Computed properties of V8Se3S (I4mm)

This crystal was built from V2Se (P4/nmm; itself a constructed crystal) by replacing 25% of the Se by S in an ordered pattern.

Structure relaxed by r2SCAN+D3(BJ) in the program VASP. Relaxed separately: rev-vdW-DF2 (VASP).

Computing times, on virtual CPUs of a shared Intel Xeon server
Method | k-points | One run
r2SCAN+D3(BJ) (VASP) | 8×8×8 | not given
r2SCAN+D3(BJ) (GPAW) | 8×8×8 | 33 min on 8 CPUs
rev-vdW-DF2 (VASP) | 8×8×8 | not given
MS-PBEl (VASP) | 8×8×8 | not given
One run is the wall time to compute the 12-atom cell from scratch, at fixed geometry with those k-points, plus any analysis of its bands, orbitals and charges, which differs between methods.

The density of states is a broadened average over interpolated bands, and can be 20% or more from the value at the Fermi level itself.

Method | Volume per atom (Å³) | Density of states within 0.4 eV of E_F (states/eV per atom)
r2SCAN+D3(BJ) | 15.17 | 0.73
rev-vdW-DF2 | 15.40 | 0.79

It has no band gap in r2SCAN+D3(BJ), and the states at the Fermi level are mainly V d.

Tetragonal, I4mm (No. 107), with a = 4.398 Å, c = 18.828 Å
V 2a (0, 0, 0.7858), 2a (0, 0, 0.2878), 4b (0, 1/2, 0.2142), 2a (0, 0, 0.1368), 2a (0, 0, 0.6371), 4b (0, 1/2, 0.3658)
S 2a (0, 0, 0.9144)
Se 2a (0, 0, 0.4294), 4b (0, 1/2, 0.0744)